Relaxed structures from a DFT study of gaseous MoCl(CO)3; name: tricarbonylchloromolybdenum

They can include metastable forms and fragments. An ion may have rearranged or come apart. Learned potentials proposed many of the starting structures.

The neutral form of MoCl(CO)3 (3 C, 1 Cl, 1 Mo and 3 O atoms, doublet), relaxed in ωB97X-D3(BJ):
8
pbc="F F F"
Mo -0.668 0.532 -0.401
Cl -1.339 2.47 -1.438
C -0.776 -0.168 1.455
O -0.808 -0.532 2.535
C 1.209 0.606 0.039
O 2.323 0.641 0.302
C -0.141 -1.268 -1.048
O 0.2 -2.282 -1.444

The cation of MoCl(CO)3 (3 C, 1 Cl, 1 Mo and 3 O atoms, charge +1, triplet), relaxed in ωB97X-D3(BJ):
8
pbc="F F F"
Mo -0.52 0.429 -0.601
Cl -1.356 2.476 -0.71
C -0.916 -0.069 1.306
O -1.136 -0.305 2.385
C 1.382 0.797 -0.066
O 2.434 1.042 0.254
C -0.06 -1.656 -1.144
O 0.171 -2.714 -1.424

The anion of MoCl(CO)3 (3 C, 1 Cl, 1 Mo and 3 O atoms, charge -1, singlet), relaxed in ωB97X-D3(BJ):
8
pbc="F F F"
Mo -0.434 0.646 -0.434
Cl -1.603 2.386 -1.606
C -0.467 0.192 1.413
O -0.481 -0.094 2.544
C 1.436 0.347 -0.258
O 2.583 0.16 -0.147
C -0.5 -1.239 -0.682
O -0.534 -2.397 -0.829
